Relaxed crystal structures

CaMg(AsO4)F (C2/c), relaxed in HSE06:
{"group": "C2/c", "cell": {"a": 6.72, "b": 8.947, "c": 7.119, "beta": 113.56}, "sites": [["Ca", "4e", 0, 0.3315, 0.25], ["Mg", "4a", 0, 0, 0], ["As", "4e", 0, 0.6785, 0.25], ["O", "8f", 0.1118, 0.2156, 0.6212], ["O", "8f", 0.179, 0.4382, 0.9196], ["F", "4e", 0, 0.0812, 0.25]]}

BaCaMgP2 (Cmc21), relaxed in HSE06:
{"group": "Cmc2_1", "cell": {"a": 4.345, "b": 17.284, "c": 7.046}, "sites": [["Ba", "4a", 0, 0.1995, 0], ["Ca", "4a", 0, 0.0278, 0.3043], ["Mg", "4a", 0, 0.4082, 0.1399], ["P", "4a", 0, 0.1617, 0.5483], ["P", "4a", 0, 0.4466, 0.5101]]}

BaCaMgP2 (Cmc21), relaxed in HSE06:
{"group": "Cmc2_1", "cell": {"a": 4.208, "b": 14.896, "c": 8.295}, "sites": [["Ca", "4a", 0, 0.1918, 0], ["Ba", "4a", 0, 0.0737, 0.3504], ["Mg", "4a", 0, 0.3992, 0.2135], ["P", "4a", 0, 0.1986, 0.6615], ["P", "4a", 0, 0.452, 0.5274]]}

CaMgB2O5 (P21/c), relaxed in HSE06:
{"group": "P2_1/c", "cell": {"a": 12.29, "b": 11.112, "c": 5.513, "beta": 101.77}, "sites": [["Ca", "4e", 0.0895, 0.1274, 0.1523], ["Ca", "4e", 0.4076, 0.6193, 0.3703], ["Mg", "4e", 0.2378, 0.6275, 0.7478], ["Mg", "4e", 0.2635, 0.1272, 0.7554], ["B", "4e", 0.0115, 0.6196, 0.8529], ["B", "4e", 0.1744, 0.6251, 0.2012], ["B", "4e", 0.3265, 0.1172, 0.2921], ["B", "4e", 0.4904, 0.1237, 0.6284], ["O", "4e", 0.0586, 0.6287, 0.1083], ["O", "4e", 0.0702, 0.5816, 0.6859], ["O", "4e", 0.095, 0.1581, 0.7155], ["O", "4e", 0.2186, 0.698, 0.3933], ["O", "4e", 0.2404, 0.5508, 0.0981], ["O", "4e", 0.2682, 0.1957, 0.4055], ["O", "4e", 0.2736, 0.0456, 0.1039], ["O", "4e", 0.4051, 0.6686, 0.8125], ["O", "4e", 0.4326, 0.093, 0.8035], ["O", "4e", 0.4423, 0.1106, 0.3736]]}

BaCaMgP2 (P3m1), relaxed in HSE06:
{"group": "P3m1", "cell": {"a": 4.591, "c": 7.668}, "sites": [["Ba", "1a", 0, 0, 0], ["Mg", "1b", "1/3", "2/3", 0.3636], ["P", "1b", "1/3", "2/3", 0.7227], ["Ca", "1c", "2/3", "1/3", 0.6206], ["P", "1c", "2/3", "1/3", 0.2541]]}
